Relaxed structures from a DFT study of these cases:
- tricarbonyl(2,3-dimethylbutadiene)ruthenium adsorbed on a full inhibitor layer of butylphosphonic acid (bound by BuPO3H2 → PC4H10O3* + ½ H2; 5.7 per nm²) on bare Ru(0001)
- the reaction Ru(dmbd)(CO)3 → Ru(dmbd)(CO)2* + CO* (Ru(dmbd)(CO)3 = tricarbonyl(2,3-dimethylbutadiene)ruthenium) at a full inhibitor layer of butylphosphonic acid (bound by BuPO3H2 → PC4H10O3* + ½ H2; 5.7 per nm²) on bare Ru(0001)
- the reaction [C4H11O3P]* + Ru(dmbd)(CO)3 → [C4H11O3P]Ru(dmbd)(CO)2* + CO (Ru(dmbd)(CO)3 = tricarbonyl(2,3-dimethylbutadiene)ruthenium) at a full inhibitor layer of butylphosphonic acid (bound by BuPO3H2 → PC4H10O3* + ½ H2; 5.7 per nm²) on bare Ru(0001)
- the reaction Ru(dmbd)(CO)3 → C9H9O3Ru* + H* (by C-H scission; Ru(dmbd)(CO)3 = tricarbonyl(2,3-dimethylbutadiene)ruthenium) at a full inhibitor layer of butylphosphonic acid (bound by BuPO3H2 → PC4H10O3* + ½ H2; 5.7 per nm²) on bare Ru(0001)
- tricarbonyl(2,3-dimethylbutadiene)ruthenium adsorbed on a full inhibitor layer of butylphosphonic acid (bound by BuPO3H2 → PC4H10O3* + ½ H2; 5.7 per nm²), less one molecule per cell, on bare Ru(0001)
- the reaction [C4H11O3P]* + Ru(dmbd)(CO)3 → [C4H11O3P]Ru(dmbd)(CO)2* + CO (Ru(dmbd)(CO)3 = tricarbonyl(2,3-dimethylbutadiene)ruthenium) at a full inhibitor layer of butylphosphonic acid (bound by BuPO3H2 → PC4H10O3* + ½ H2; 5.7 per nm²), less one molecule per cell, on bare Ru(0001)
- the reaction Ru(dmbd)(CO)3 → Ru(dmbd)(CO)2* + CO* (Ru(dmbd)(CO)3 = tricarbonyl(2,3-dimethylbutadiene)ruthenium) at a full inhibitor layer of butylphosphonic acid (bound by BuPO3H2 → PC4H10O3* + ½ H2; 5.7 per nm²), less one molecule per cell, on bare Ru(0001)
- the reaction Ru(dmbd)(CO)3 → C9H9O3Ru* + H* (by C-H scission; Ru(dmbd)(CO)3 = tricarbonyl(2,3-dimethylbutadiene)ruthenium) at a full inhibitor layer of butylphosphonic acid (bound by BuPO3H2 → PC4H10O3* + ½ H2; 5.7 per nm²), less one molecule per cell, on bare Ru(0001)

They can include metastable forms and reference structures, such as a clean host or a free molecule. Learned potentials proposed many of the starting structures, and made any amorphous part.

A slab (C41H90O27P8Ru101), relaxed in r2SCAN+rVV10 with the first 50 atoms held:
267
Lattice="13.485 0 0 -6.7425 11.6784 0 0 0 35" pbc="T T F"
Ru 0 1.557 6
Ru 2.697 1.557 6
Ru 5.394 1.557 6
Ru 8.091 1.557 6
Ru 10.788 1.557 6
Ru -1.349 3.893 6
Ru 1.348 3.893 6
Ru 4.045 3.893 6
Ru 6.742 3.893 6
Ru 9.439 3.893 6
Ru -2.697 6.229 6
Ru 0 6.229 6
Ru 2.697 6.229 6
Ru 5.394 6.229 6
Ru 8.091 6.229 6
Ru -4.046 8.564 6
Ru -1.349 8.564 6
Ru 1.348 8.564 6
Ru 4.045 8.564 6
Ru 6.742 8.564 6
Ru -5.394 10.9 6
Ru -2.697 10.9 6
Ru 0 10.9 6
Ru 2.697 10.9 6
Ru 5.394 10.9 6
Ru 1.348 0.779 8.126
Ru 4.045 0.779 8.126
Ru 6.742 0.779 8.126
Ru 9.439 0.779 8.126
Ru 12.136 0.779 8.126
Ru 0 3.114 8.126
Ru 2.697 3.114 8.126
Ru 5.394 3.114 8.126
Ru 8.091 3.114 8.126
Ru 10.788 3.114 8.126
Ru -1.349 5.45 8.126
Ru 1.348 5.45 8.126
Ru 4.045 5.45 8.126
Ru 6.742 5.45 8.126
Ru 9.439 5.45 8.126
Ru -2.697 7.786 8.126
Ru 0 7.786 8.126
Ru 2.697 7.786 8.126
Ru 5.394 7.786 8.126
Ru 8.091 7.786 8.126
Ru -4.046 10.121 8.126
Ru -1.349 10.121 8.126
Ru 1.348 10.121 8.126
Ru 4.045 10.121 8.126
Ru 6.742 10.121 8.126
Ru 5.404 1.556 10.249
Ru 10.777 1.552 10.244
Ru 0.001 6.225 10.236
Ru 0.004 1.565 10.254
Ru 2.7 1.562 10.256
Ru 8.1 1.558 10.264
Ru -1.354 3.889 10.259
Ru 1.343 3.896 10.257
Ru 4.044 3.895 10.258
Ru 6.75 3.896 10.265
Ru 9.432 3.895 10.261
Ru -2.704 6.22 10.252
Ru 2.697 6.227 10.254
Ru 5.4 6.231 10.252
Ru 8.091 6.23 10.253
Ru -4.054 8.563 10.26
Ru -1.351 8.562 10.252
Ru 1.349 8.562 10.273
Ru 4.048 8.574 10.252
Ru 6.742 8.568 10.261
Ru -5.395 10.9 10.265
Ru -2.692 10.894 10.257
Ru 0.017 10.884 10.27
Ru 2.695 10.891 10.285
Ru 5.394 10.901 10.264
Ru 1.369 0.793 12.297
Ru 4.07 0.783 12.272
Ru 6.747 0.752 12.271
Ru 9.433 0.777 12.321
Ru 12.122 0.824 12.263
Ru -0.022 3.125 12.307
Ru 2.684 3.122 12.293
Ru 5.385 3.113 12.276
Ru 8.096 3.124 12.317
Ru 10.77 3.147 12.276
Ru -1.386 5.428 12.271
Ru 9.466 5.429 12.275
Ru 1.339 5.469 12.285
Ru 4.051 5.463 12.291
Ru 6.756 5.45 12.313
Ru -0.035 7.743 12.278
Ru -2.726 7.755 12.28
Ru 2.74 7.784 12.281
Ru 5.399 7.796 12.252
Ru 8.073 7.785 12.311
Ru -4.04 10.128 12.293
Ru -1.329 10.105 12.291
Ru 4.075 10.121 12.326
Ru 6.74 10.129 12.311
Ru 1.364 10.061 12.362
O 12.006 0.943 14.323
O -0.399 7.519 14.349
O 4.131 0.774 14.407
O 8 2.992 14.448
O 0.03 3.239 14.41
O 1.314 5.419 14.388
O 8.071 7.929 14.427
O -1.257 9.973 14.398
O -3.957 10.231 14.449
O 1.577 0.7 14.487
O 6.775 0.722 14.47
O 9.255 0.758 14.471
O 2.582 3.209 14.455
O 5.121 3.238 14.518
O 6.638 5.271 14.484
O 3.226 7.793 14.466
O -2.792 7.947 14.542
O 4.29 10.196 14.515
H 4.118 3.046 14.592
O 4.105 5.524 14.567
H -3.471 8.676 14.62
O 6.696 10.565 14.646
H -6.062 11.344 14.617
H 5.837 0.915 14.729
H 3.561 6.849 14.698
O 1.487 9.564 14.651
P 2.905 0.011 14.906
P 8.074 1.566 14.941
P 1.292 3.951 14.878
P -1.34 8.559 14.912
P 5.325 4.749 15.024
P 5.282 11.255 14.956
H 5.531 8.566 15.066
H 1.213 6.627 15.417
P 2.212 8.533 15.446
H 7.566 5.715 15.708
O 5.876 7.934 15.734
P 7.458 7.78 15.765
O 1.456 7.327 16.108
H -0.424 5.461 16.435
O 7.754 6.388 16.428
H -1 1.938 16.509
C 2.976 0.022 16.709
C 7.981 1.617 16.735
C 1.257 4.109 16.675
C -1.317 8.607 16.718
H 7.76 9.897 16.66
C 5.175 11.565 16.732
H 8.593 3.675 16.818
C 5.411 4.517 16.813
H 4.082 9.083 16.782
H 2.825 10.298 16.828
H -1.141 10.754 16.847
H 10.85 0.051 16.906
H 3.247 2.155 16.853
H 2.128 4.728 16.922
H -4.329 8.868 16.932
C 3.009 9.226 16.904
H 6.93 1.78 17.003
H 4.842 3.605 17.007
H 6.457 4.257 17.005
C 8.066 8.907 16.993
H -3.248 10.797 17.037
H 8.257 0.633 17.129
H 9.898 2.556 17.074
H 1.407 3.131 17.139
H -0.795 7.715 17.071
H -2.355 8.506 17.051
H 0.359 9.923 17.066
H -4.795 11.606 17.061
H 0.259 0.962 17.216
C 12.661 1.13 17.223
H 4.692 1.227 17.198
C -0.036 4.765 17.186
C 8.844 2.734 17.317
H -0.801 3.992 17.282
C -0.703 9.869 17.318
H 5.452 10.666 17.289
C 3.606 1.249 17.351
H 5.115 6.609 17.356
C 4.957 5.617 17.777
H 3.877 5.525 17.94
H 0.629 6.47 18.306
C 2.578 8.705 18.272
H 2.852 7.651 18.378
C 7.604 8.634 18.419
H 1.492 8.742 18.378
C 0.136 5.516 18.511
H 6.508 8.685 18.472
C 12.197 1.538 18.623
H 11.105 1.613 18.61
H 7.885 7.619 18.715
C 3.284 1.307 18.841
H -0.922 2.544 18.846
C 8.662 2.894 18.819
H 9.072 5.016 18.848
C -0.899 9.925 18.828
H -0.859 5.759 18.902
H 6.741 5.774 18.948
H 6.114 0.387 19.016
H 2.197 1.405 18.958
H 7.591 2.996 19.037
H -1.974 9.923 19.047
H 3.715 3.406 19.115
C 5.693 5.505 19.112
H -5.529 10.648 19.07
H 10.484 4.016 19.174
H 3.044 10.588 19.211
H 3.553 0.351 19.305
H 8.988 1.983 19.337
H 1.987 4.68 19.27
H -0.507 9.007 19.284
H 4.308 9.394 19.349
H -4.179 9.564 19.321
H 0.836 11.135 19.305
C 9.409 4.107 19.352
H 5.696 4.463 19.44
C 3.219 9.519 19.391
C -5.269 9.636 19.387
H 5.064 2.34 19.504
C -0.246 11.144 19.462
H 5.622 11.242 19.522
C 3.978 2.446 19.564
C 0.944 4.78 19.574
C 12.617 0.602 19.746
H 0.563 3.775 19.768
H 0.21 0.653 19.919
O -3.09 7.246 19.931
H 5.062 7.422 19.907
C 5.079 6.371 20.199
H 9.26 4.239 20.427
H 4.047 6.067 20.398
H 0.934 5.327 20.521
H -0.427 11.191 20.538
H 3.702 2.488 20.62
H 12.125 0.867 20.683
C 2.7 9.137 20.769
H 1.626 9.326 20.845
C 7.775 9.41 20.823
C -2.798 6.796 20.944
H 6.688 9.477 20.921
H 2.857 8.076 20.97
H 5.634 6.297 21.137
H 8.078 8.414 21.154
H -5.267 10.142 21.502
O -1.282 3.406 21.578
H 3.194 9.705 21.56
C -1.621 4.448 21.914
H 7.825 5.251 22.33
Ru -2.264 6.092 22.64
H 7.614 6.988 22.577
C -0.622 7.06 22.769
O 0.362 7.634 22.894
H 8.834 3.502 23.103
C 7.897 6.056 23.062
H -4.03 8.288 23.334
C 9.26 6.173 23.678
H 7.158 5.857 23.844
C -3.553 7.439 23.813
H 10.234 2.907 24.005
C 9.428 3.641 24.005
C 9.976 5.03 24.136
C -2.204 5.269 24.686
H -3.042 7.685 24.737
H 8.785 3.421 24.863
H -1.601 4.393 24.895
H -2.046 6.089 25.375

A slab (C41H90O27P8Ru101), relaxed in r2SCAN+rVV10 with the first 50 atoms held:
267
Lattice="13.485 0 0 -6.7425 11.6784 0 0 0 35" pbc="T T F"
Ru 0 1.557 6
Ru 2.697 1.557 6
Ru 5.394 1.557 6
Ru 8.091 1.557 6
Ru 10.788 1.557 6
Ru -1.349 3.893 6
Ru 1.348 3.893 6
Ru 4.045 3.893 6
Ru 6.742 3.893 6
Ru 9.439 3.893 6
Ru -2.697 6.229 6
Ru 0 6.229 6
Ru 2.697 6.229 6
Ru 5.394 6.229 6
Ru 8.091 6.229 6
Ru -4.046 8.564 6
Ru -1.349 8.564 6
Ru 1.348 8.564 6
Ru 4.045 8.564 6
Ru 6.742 8.564 6
Ru -5.394 10.9 6
Ru -2.697 10.9 6
Ru 0 10.9 6
Ru 2.697 10.9 6
Ru 5.394 10.9 6
Ru 1.348 0.779 8.126
Ru 4.045 0.779 8.126
Ru 6.742 0.779 8.126
Ru 9.439 0.779 8.126
Ru 12.136 0.779 8.126
Ru 0 3.114 8.126
Ru 2.697 3.114 8.126
Ru 5.394 3.114 8.126
Ru 8.091 3.114 8.126
Ru 10.788 3.114 8.126
Ru -1.349 5.45 8.126
Ru 1.348 5.45 8.126
Ru 4.045 5.45 8.126
Ru 6.742 5.45 8.126
Ru 9.439 5.45 8.126
Ru -2.697 7.786 8.126
Ru 0 7.786 8.126
Ru 2.697 7.786 8.126
Ru 5.394 7.786 8.126
Ru 8.091 7.786 8.126
Ru -4.046 10.121 8.126
Ru -1.349 10.121 8.126
Ru 1.348 10.121 8.126
Ru 4.045 10.121 8.126
Ru 6.742 10.121 8.126
Ru 0.002 1.563 10.25
Ru 5.404 1.554 10.249
Ru 10.778 1.553 10.238
Ru 0.001 6.226 10.237
Ru 8.092 6.234 10.25
Ru 2.7 1.561 10.258
Ru 8.098 1.558 10.263
Ru -1.353 3.892 10.255
Ru 1.344 3.897 10.261
Ru 4.044 3.889 10.262
Ru 6.747 3.896 10.263
Ru 9.435 3.899 10.255
Ru -2.703 6.226 10.254
Ru 2.698 6.224 10.261
Ru 5.397 6.229 10.252
Ru -4.054 8.564 10.263
Ru -1.35 8.563 10.254
Ru 1.351 8.559 10.277
Ru 4.046 8.569 10.255
Ru 6.743 8.565 10.262
Ru -5.397 10.901 10.265
Ru -2.693 10.897 10.255
Ru 0.02 10.887 10.274
Ru 2.696 10.887 10.281
Ru 5.393 10.899 10.263
Ru 1.361 0.796 12.295
Ru 4.066 0.787 12.273
Ru 6.754 0.763 12.286
Ru 9.437 0.769 12.305
Ru 12.118 0.817 12.259
Ru -0.029 3.12 12.295
Ru 2.68 3.116 12.295
Ru 5.394 3.107 12.281
Ru 8.116 3.134 12.303
Ru 10.773 3.152 12.268
Ru -1.39 5.433 12.267
Ru 4.053 5.444 12.301
Ru 9.47 5.439 12.272
Ru 1.325 5.468 12.289
Ru 6.754 5.458 12.305
Ru -2.723 7.765 12.291
Ru -0.037 7.75 12.283
Ru 2.742 7.771 12.291
Ru 5.395 7.79 12.254
Ru 8.076 7.788 12.315
Ru -4.044 10.134 12.291
Ru -1.326 10.121 12.286
Ru 4.072 10.111 12.323
Ru 6.737 10.125 12.311
Ru 1.372 10.061 12.362
O 11.989 0.917 14.313
O 9.286 0.718 14.436
O 4.085 0.795 14.363
O 5.367 3.136 14.404
O 8.223 3.064 14.434
O -0.073 3.206 14.434
O 6.637 5.357 14.447
O 1.173 5.455 14.429
O -0.388 7.58 14.365
O 8.067 7.961 14.424
O -1.232 10.039 14.375
O -3.985 10.253 14.439
O 1.543 0.724 14.484
O 6.8 0.923 14.525
O 3.247 7.704 14.513
O 4.287 10.158 14.511
O 2.466 3.33 14.615
O 4.11 5.291 14.6
O -2.776 8.02 14.567
H -3.448 8.765 14.628
O 6.69 10.557 14.648
H -6.082 11.349 14.618
H 6.017 1.516 14.67
H 3.158 4.074 14.662
O 1.546 9.531 14.661
H 3.54 6.769 14.754
P 2.884 0.04 14.889
P 8.2 1.634 14.931
P -1.321 8.634 14.915
P 5.267 11.23 14.949
P 1.06 4.03 14.967
P 5.441 4.554 14.958
H 5.557 8.557 15.108
H 1.11 6.689 15.462
P 2.246 8.503 15.478
H 7.561 5.724 15.64
P 7.49 7.774 15.774
O 5.908 7.945 15.787
O 1.44 7.337 16.157
H -0.688 5.534 16.43
O 7.8 6.366 16.385
H -0.967 1.923 16.526
C 2.979 0.042 16.691
C 8.186 1.686 16.726
C -1.273 8.738 16.718
H -5.608 9.868 16.724
C 5.186 11.554 16.721
H 3.154 2.192 16.82
H 8.903 3.712 16.8
C 0.977 4.182 16.757
C 5.569 4.36 16.752
H 4.12 8.986 16.847
H 2.92 10.262 16.835
H -1.071 10.89 16.752
H 10.881 0.103 16.94
H 0.352 0.867 16.918
C 3.052 9.185 16.934
H 7.157 1.895 17.041
H 10.162 2.522 16.99
H 5.086 3.406 16.975
H 6.635 4.219 16.954
H 1.842 4.792 17.044
H -4.262 8.767 16.959
C 8.136 8.857 17.027
H 0.411 10.051 17.049
H -3.177 10.851 16.994
H 8.429 0.686 17.1
C 12.786 1.064 17.147
H -0.747 7.861 17.096
H -2.308 8.649 17.065
H -4.774 11.546 17.065
H 4.619 1.323 17.218
H 1.108 3.196 17.209
C -0.329 4.858 17.214
H 5.158 6.442 17.228
C 3.53 1.305 17.34
C 9.128 2.752 17.276
H -1.104 4.094 17.319
C -0.658 10.022 17.275
H 5.444 10.646 17.272
C 5.009 5.453 17.663
H 3.923 5.325 17.756
H 0.546 6.46 18.328
C 2.55 8.705 18.295
H 2.791 7.647 18.43
C 7.661 8.548 18.449
H 1.462 8.775 18.354
C -0.176 5.657 18.51
C 12.635 1.397 18.628
H 7.549 7.47 18.582
H 6.669 8.987 18.607
H -1.132 6.142 18.735
C 3.152 1.357 18.817
H 11.606 1.722 18.823
C 9.024 2.901 18.787
C -0.896 10.134 18.777
H 6.147 0.597 18.916
H 2.059 1.4 18.893
H -0.216 2.259 18.856
H 9.469 5.018 18.888
H 6.716 5.652 18.936
H 10.889 3.981 18.994
C 5.653 5.413 19.046
H -1.977 10.158 18.963
H 7.967 3.037 19.056
H 3.494 3.477 19.088
H 3.004 10.592 19.226
H 3.452 0.42 19.3
H 9.343 1.968 19.271
C 9.844 4.075 19.298
H -0.535 9.225 19.275
H -4.64 10.124 19.33
H 0.843 11.329 19.282
H -6.258 11.518 19.334
H 5.615 4.397 19.445
H -3.897 8.539 19.386
H 4.255 9.388 19.412
C 3.168 9.524 19.422
C -0.243 11.36 19.399
H 1.215 4.332 19.541
C -4.851 9.064 19.504
H 5.521 11.122 19.511
C 12.988 0.256 19.573
C 3.759 2.53 19.564
H 4.849 2.457 19.574
H 5.007 7.392 19.634
C 0.267 4.847 19.721
H -0.473 4.091 19.988
C 4.984 6.371 20.018
H 3.934 6.097 20.165
H 9.827 4.143 20.386
H -0.464 11.439 20.466
H 13.015 0.596 20.61
H 3.417 2.57 20.6
H 0.406 5.493 20.591
C 2.613 9.16 20.791
H 1.536 9.341 20.834
C 8.108 8.864 20.918
H 5.466 6.375 20.997
H 2.78 8.104 21.012
H 7.902 7.806 21.104
H 7.176 9.414 21.071
H 7.732 3.828 21.243
O -2.571 6.768 21.164
H 7.662 5.559 21.584
H 3.082 9.746 21.584
H 8.83 2.13 21.686
H -4.658 9.2 21.667
C 7.54 4.566 22.019
C -2.676 5.983 21.994
O -0.851 2.714 22.266
H 6.49 4.471 22.316
C -1.59 3.493 22.67
C 8.88 1.925 22.755
H 9.721 1.255 22.937
H 7.968 1.388 23.036
C 8.407 4.404 23.228
Ru 10.608 4.703 23.4
C 9.011 3.166 23.588
H 8.359 6.494 23.727
C 8.69 5.526 24.087
C -1.779 5.57 24.7
C 9.817 3.176 24.778
H 10.395 2.281 24.976
H 8.629 5.413 25.163
O -1.162 6.076 25.521
H 9.459 3.676 25.67

A slab (C32H80O24P8Ru100), relaxed in r2SCAN+rVV10 with the first 50 atoms held:
244
Lattice="13.485 0 0 -6.7425 11.6784 0 0 0 30" pbc="T T F"
Ru 0 1.557 6
Ru 2.697 1.557 6
Ru 5.394 1.557 6
Ru 8.091 1.557 6
Ru 10.788 1.557 6
Ru -1.349 3.893 6
Ru 1.348 3.893 6
Ru 4.045 3.893 6
Ru 6.742 3.893 6
Ru 9.439 3.893 6
Ru -2.697 6.229 6
Ru 0 6.229 6
Ru 2.697 6.229 6
Ru 5.394 6.229 6
Ru 8.091 6.229 6
Ru -4.046 8.564 6
Ru -1.349 8.564 6
Ru 1.348 8.564 6
Ru 4.045 8.564 6
Ru 6.742 8.564 6
Ru -5.394 10.9 6
Ru -2.697 10.9 6
Ru 0 10.9 6
Ru 2.697 10.9 6
Ru 5.394 10.9 6
Ru 1.348 0.779 8.126
Ru 4.045 0.779 8.126
Ru 6.742 0.779 8.126
Ru 9.439 0.779 8.126
Ru 12.136 0.779 8.126
Ru 0 3.114 8.126
Ru 2.697 3.114 8.126
Ru 5.394 3.114 8.126
Ru 8.091 3.114 8.126
Ru 10.788 3.114 8.126
Ru -1.349 5.45 8.126
Ru 1.348 5.45 8.126
Ru 4.045 5.45 8.126
Ru 6.742 5.45 8.126
Ru 9.439 5.45 8.126
Ru -2.697 7.786 8.126
Ru 0 7.786 8.126
Ru 2.697 7.786 8.126
Ru 5.394 7.786 8.126
Ru 8.091 7.786 8.126
Ru -4.046 10.121 8.126
Ru -1.349 10.121 8.126
Ru 1.348 10.121 8.126
Ru 4.045 10.121 8.126
Ru 6.742 10.121 8.126
Ru 0.003 1.563 10.25
Ru 5.405 1.553 10.25
Ru 10.777 1.552 10.238
Ru 0.001 6.226 10.237
Ru 8.092 6.234 10.249
Ru 2.7 1.561 10.258
Ru 8.098 1.558 10.265
Ru -1.353 3.892 10.254
Ru 1.344 3.897 10.261
Ru 4.044 3.889 10.262
Ru 6.747 3.896 10.263
Ru 9.435 3.899 10.255
Ru -2.703 6.225 10.254
Ru 2.698 6.224 10.261
Ru 5.396 6.229 10.252
Ru -4.054 8.564 10.262
Ru -1.35 8.564 10.254
Ru 1.351 8.56 10.277
Ru 4.046 8.569 10.255
Ru 6.742 8.565 10.261
Ru -5.397 10.901 10.264
Ru -2.692 10.897 10.256
Ru 0.02 10.888 10.276
Ru 2.695 10.888 10.282
Ru 5.393 10.898 10.262
Ru 1.36 0.796 12.296
Ru 4.066 0.787 12.274
Ru 6.755 0.764 12.29
Ru 9.437 0.77 12.308
Ru 12.119 0.816 12.257
Ru -0.03 3.12 12.295
Ru 2.679 3.116 12.295
Ru 5.393 3.107 12.281
Ru 8.116 3.135 12.304
Ru 10.773 3.152 12.268
Ru -1.39 5.433 12.266
Ru 4.052 5.445 12.3
Ru 9.47 5.439 12.272
Ru 1.324 5.468 12.29
Ru 6.754 5.458 12.303
Ru -2.724 7.764 12.289
Ru -0.037 7.751 12.283
Ru 2.741 7.771 12.291
Ru 5.395 7.79 12.254
Ru 8.075 7.789 12.314
Ru -4.044 10.134 12.29
Ru -1.326 10.121 12.287
Ru 4.072 10.111 12.322
Ru 6.737 10.124 12.31
Ru 1.372 10.062 12.363
O 11.989 0.915 14.309
O 9.292 0.728 14.445
O 4.084 0.793 14.362
O 5.366 3.137 14.402
O 8.231 3.074 14.436
O -0.075 3.204 14.435
O 6.637 5.357 14.442
O 1.17 5.454 14.431
O -0.392 7.578 14.365
O 8.065 7.967 14.423
O -1.236 10.035 14.378
O -3.987 10.251 14.435
O 1.542 0.722 14.486
O 6.808 0.937 14.537
O 3.238 7.699 14.512
O 4.286 10.156 14.51
O 2.466 3.33 14.612
O 4.11 5.291 14.6
O -2.781 8.013 14.563
H -3.457 8.753 14.627
H -6.085 11.348 14.621
H 6.031 1.54 14.673
H 3.157 4.073 14.661
O 1.545 9.533 14.662
O 6.688 10.557 14.653
H 3.535 6.767 14.754
P 2.883 0.037 14.887
P 8.21 1.647 14.942
P -1.328 8.629 14.914
P 5.264 11.229 14.948
P 1.059 4.028 14.967
P 5.441 4.556 14.956
H 5.536 8.554 15.092
H 1.097 6.694 15.464
P 2.241 8.502 15.479
H 7.561 5.728 15.64
P 7.472 7.778 15.766
O 5.888 7.929 15.76
O 1.43 7.34 16.158
O 7.79 6.374 16.383
H -0.941 1.916 16.478
H -0.678 5.531 16.468
C 2.982 0.03 16.689
C 8.194 1.71 16.74
C 5.577 4.356 16.747
C -1.289 8.73 16.717
H -5.631 9.878 16.707
C 5.171 11.565 16.717
H 3.163 2.178 16.832
H 8.895 3.742 16.806
C 0.985 4.169 16.758
H 4.125 9 16.828
H -1.045 10.877 16.759
H 10.864 0.122 16.922
H 6.645 4.215 16.941
C 3.055 9.176 16.935
H 2.902 10.253 16.859
H 0.345 0.851 16.957
H 7.159 1.904 17.046
H 10.156 2.565 17.047
H 5.1 3.398 16.966
H 1.854 4.776 17.041
H -4.311 8.76 17.011
C 8.087 8.867 17.029
H 0.423 10.009 17.046
H -3.175 10.835 16.985
H 8.446 0.714 17.12
C 12.774 1.075 17.137
H -0.79 7.839 17.101
H -2.33 8.672 17.053
H -4.77 11.533 17.064
H 4.626 1.302 17.227
H 1.122 3.18 17.2
C -0.312 4.844 17.239
C 3.536 1.286 17.346
C 9.114 2.792 17.303
H -1.091 4.083 17.348
H 5.17 6.431 17.264
C -0.646 9.999 17.277
H 5.418 10.662 17.281
C 5.022 5.434 17.679
H 3.937 5.304 17.777
C 2.583 8.662 18.294
H 0.586 6.432 18.35
H 2.832 7.602 18.4
C 7.541 8.577 18.427
H 1.496 8.725 18.375
C -0.133 5.629 18.541
H 6.534 9.001 18.521
C 12.571 1.466 18.597
H 7.436 7.5 18.575
H 11.542 1.816 18.735
C 3.156 1.33 18.823
H -0.272 2.323 18.814
C 8.961 2.962 18.81
H 9.443 5.07 18.847
H -1.084 6.114 18.788
C -0.872 10.111 18.78
H 6.191 0.571 18.92
H 2.063 1.377 18.898
H 6.736 5.62 18.947
H 7.899 3.104 19.044
H -1.951 10.145 18.973
H 3.514 3.446 19.102
H 10.827 4.02 19.136
C 5.68 5.351 19.054
H 3.452 0.387 19.299
H 9.261 2.039 19.322
C 9.761 4.146 19.339
H -0.513 9.198 19.272
H -4.849 10.193 19.345
H 3.05 10.528 19.257
H 0.883 11.289 19.263
H 5.673 4.315 19.4
H 4.305 9.319 19.401
C 3.218 9.457 19.429
C -0.201 11.33 19.396
H -6.369 11.618 19.444
H 1.255 4.263 19.517
H -4.074 8.63 19.473
C -5.048 9.131 19.528
H 5.401 11.223 19.526
C 12.863 0.361 19.602
H 4.861 2.413 19.584
C 3.772 2.495 19.575
C 0.336 4.811 19.738
H 5.02 7.282 19.785
H -0.418 4.085 20.052
C 5.003 6.233 20.089
H 3.955 5.943 20.215
H 9.638 4.271 20.416
H -0.404 11.409 20.466
H 12.822 0.738 20.627
H 3.434 2.535 20.613
H 0.541 5.461 20.592
C 2.68 9.066 20.797
C 7.83 8.94 20.91
H 1.606 9.256 20.859
H 2.841 8.004 20.991
H 6.865 9.45 20.984
H 5.486 6.162 21.066
H 7.658 7.88 21.113
H 3.166 9.63 21.596
H -5.008 9.333 21.696
